Relaxed structures: Mo(110) on MoN(10−11) (δ-MoN structure)

The metal film is strained to fit the substrate, and the learned potential PET-MAD placed it. DFT then relaxed the substrate's upper half and the film's two nearest planes, with the rest of the film rigid.

The substrate's slab alone (24 Mo and 24 N atoms), relaxed in r2SCAN+rVV10:
48
Lattice="-2.0401 5.3475 0 -8.0282 0 0 0 0 29.3967" pbc="T T F"
N -4.025 1.526 5.521
N -5.031 4.206 5.5
Mo -1.941 2.321 5.948
N -6.966 0.403 6.04
Mo -5.856 2.369 5.959
N -7.997 3.076 6.035
Mo -6.871 5.025 5.96
Mo -2.977 4.99 5.964
N -1.997 0.79 7.403
N -3.001 3.429 7.401
Mo -8.029 1.51 7.502
Mo -9.062 4.221 7.509
Mo -4.049 1.525 7.6
Mo -5.073 4.184 7.582
N -6.006 2.297 8.037
N -7.023 4.98 8.037
N -8.805 2.761 9.15
N -7.881 0.061 9.165
Mo -5.819 0.829 9.644
Mo -1.848 0.952 9.602
Mo -2.784 3.406 9.602
Mo -6.798 3.532 9.653
N -4.776 4.303 9.768
N -3.882 1.582 9.885
N -6.887 1.973 11.138
N -7.95 4.608 11.131
Mo -7.958 0.089 11.299
Mo -8.922 2.645 11.314
Mo -4.926 2.796 11.313
Mo -5.91 5.323 11.308
N -1.906 0.805 11.78
N -2.861 3.491 11.769
N -4.702 1.265 12.884
N -5.749 3.928 12.941
Mo -6.658 2.008 13.353
Mo -3.714 4.697 13.428
Mo -7.707 4.752 13.35
N -7.729 0.119 13.52
Mo -2.689 2.034 13.453
N -8.724 2.78 13.526
N -2.733 0.476 14.902
N -3.756 3.161 14.897
Mo -4.88 1.191 14.986
Mo -0.749 1.246 14.98
Mo -5.898 3.873 14.987
Mo -1.762 3.908 14.967
N -6.713 2.022 15.435
N -7.741 4.702 15.432

The strained film alone (24 Mo atoms), relaxed in r2SCAN+rVV10:
24
Lattice="-2.0401 5.3475 0 -8.0282 0 0 0 0 29.3967" pbc="T T F"
Mo -1.807 0.172 17.581
Mo -4.823 1.063 17.581
Mo -7.839 1.954 17.581
Mo -2.827 2.845 17.581
Mo -5.843 3.736 17.581
Mo -8.86 4.628 17.581
Mo -3.316 0.617 19.673
Mo -6.332 1.508 19.673
Mo -1.32 2.399 19.673
Mo -4.336 3.291 19.673
Mo -7.353 4.182 19.673
Mo -2.34 5.073 19.673
Mo -1.808 0.171 21.879
Mo -4.824 1.063 21.879
Mo -7.84 1.954 21.879
Mo -2.828 2.845 21.879
Mo -5.844 3.736 21.879
Mo -8.86 4.628 21.879
Mo -3.316 0.617 24.102
Mo -6.332 1.508 24.102
Mo -1.32 2.4 24.102
Mo -4.336 3.291 24.102
Mo -7.352 4.182 24.102
Mo -2.34 5.073 24.102
